Relaxed structures: P-3m1 BaMg2As2(0001) on P63/mmc GaSe(0001)

3 cells of BaMg2As2(0001) on 4 of GaSe(0001), with [01-10] along [11-20]; the film is strained by −2.9% and −2.9% in the plane and +1.8% along its normal. The learned potential PET-MAD placed the film on the substrate, for up to three pairs of terminations. DFT then relaxed up to 6 Å on each side of the interface, with the rest of the substrate held and the rest of the film rigid, and the same atoms of each slab alone.

The interface (18 As, 9 Ba, 24 Ga, 18 Mg and 24 Se atoms), relaxed in r2SCAN+rVV10:
93
Lattice="7.515 0 0 -3.7575 6.5082 0 0 0 60.48" pbc="T T F"
Se -0.001 2.173 7.614
Se 3.756 2.173 7.614
Se -1.88 5.427 7.614
Se 1.878 5.427 7.614
Ga 1.877 1.087 8.777
Ga 5.634 1.087 8.777
Ga -0.002 4.341 8.777
Ga 3.755 4.341 8.777
Ga 1.88 1.084 11.218
Ga 5.637 1.084 11.218
Ga 0.001 4.339 11.218
Ga 3.759 4.339 11.218
Se 0 2.169 12.379
Se 3.758 2.169 12.379
Se -1.879 5.423 12.379
Se 1.879 5.423 12.379
Se 1.879 1.085 15.639
Se 5.636 1.085 15.639
Se 0 4.339 15.639
Se 3.757 4.339 15.639
Ga 0 2.169 16.798
Ga 3.758 2.169 16.798
Ga -1.879 5.423 16.798
Ga 1.879 5.423 16.798
Ga 0 2.169 19.231
Ga 3.758 2.169 19.231
Ga -1.879 5.423 19.231
Ga 1.879 5.423 19.231
Se 1.879 1.085 20.391
Se 5.636 1.085 20.391
Se 0 4.339 20.391
Se 3.757 4.339 20.391
Se 0 2.169 23.65
Se 3.758 2.169 23.65
Se -1.879 5.423 23.65
Se 1.879 5.423 23.65
Ga 1.879 1.084 24.808
Ga 5.647 1.083 24.806
Ga -0.004 4.348 24.807
Ga 3.752 4.331 24.806
Ga 1.881 1.082 27.242
Ga 5.652 1.068 27.238
Ga 3.742 4.331 27.238
Ga 0.008 4.354 27.24
Se 3.779 2.136 28.405
Se 0.02 2.199 28.407
Se -1.912 5.42 28.407
Se 1.882 5.42 28.428
Mg 4.393 1.074 31.369
Mg 0.636 3.206 31.365
Mg -3.089 5.396 31.365
As 6.899 1.039 32.043
As 3.142 3.244 32.043
As -0.586 5.394 32.043
Ba 1.899 1.056 34.24
Ba -1.858 3.226 34.241
Ba 1.899 5.395 34.26
As 4.404 1.056 36.408
As 0.647 3.226 36.408
As -3.111 5.395 36.408
Mg -0.606 1.055 37.226
Mg 3.151 3.225 37.226
Mg -0.606 5.394 37.226
Mg 4.402 1.055 39.128
Mg 0.644 3.224 39.128
Mg -3.113 5.394 39.128
As -0.607 1.056 39.947
As 3.151 3.225 39.947
As -0.607 5.394 39.947
Ba 1.899 1.056 42.112
Ba -1.858 3.226 42.112
Ba 1.899 5.395 42.112
As 4.404 1.056 44.276
As 0.647 3.226 44.276
As -3.111 5.395 44.276
Mg -0.606 1.055 45.095
Mg 3.151 3.225 45.095
Mg -0.606 5.394 45.095
Mg 4.402 1.055 46.997
Mg 0.644 3.224 46.997
Mg -3.113 5.394 46.997
As -0.607 1.056 47.816
As 3.151 3.225 47.816
As -0.607 5.394 47.816
Ba 1.9 1.059 49.968
Ba -1.858 3.229 49.968
Ba 1.9 5.398 49.968
As 4.399 1.053 52.198
As 0.642 3.223 52.198
As 4.4 5.392 52.198
Mg 6.903 1.054 52.838
Mg 3.146 3.223 52.838
Mg -0.612 5.392 52.838

The strained slab of P-3m1 BaMg2As2(0001) alone (18 As, 9 Ba and 18 Mg atoms), relaxed in r2SCAN+rVV10:
45
Lattice="7.515 0 0 -3.7575 6.5082 0 0 0 34.56" pbc="T T F"
Mg 4.403 1.053 6.554
Mg 0.645 3.222 6.554
Mg -3.112 5.391 6.554
As -0.606 1.051 7.193
As 3.151 3.22 7.193
As -0.606 5.39 7.193
Ba 1.899 1.054 9.423
Ba -1.858 3.223 9.423
Ba 1.899 5.393 9.423
As 4.405 1.055 11.575
As 0.648 3.224 11.575
As -3.11 5.394 11.575
Mg -0.606 1.054 12.394
Mg 3.152 3.223 12.394
Mg -0.606 5.393 12.394
Mg 4.402 1.054 14.296
Mg 0.645 3.223 14.296
Mg -3.113 5.393 14.296
As -0.606 1.054 15.115
As 3.151 3.224 15.115
As -0.606 5.393 15.115
Ba 1.9 1.055 17.279
Ba -1.858 3.224 17.279
Ba 1.9 5.394 17.279
As 4.405 1.055 19.444
As 0.648 3.224 19.444
As -3.11 5.394 19.444
Mg -0.606 1.054 20.263
Mg 3.152 3.223 20.263
Mg -0.606 5.393 20.263
Mg 4.402 1.054 22.165
Mg 0.645 3.223 22.165
Mg -3.113 5.393 22.165
As -0.606 1.054 22.984
As 3.151 3.224 22.984
As -0.606 5.393 22.984
Ba 1.9 1.058 25.136
Ba -1.857 3.228 25.136
Ba 1.9 5.397 25.136
As 4.4 1.052 27.366
As 0.643 3.221 27.366
As 4.4 5.391 27.366
Mg 6.904 1.052 28.006
Mg 3.146 3.222 28.006
Mg -0.611 5.391 28.006
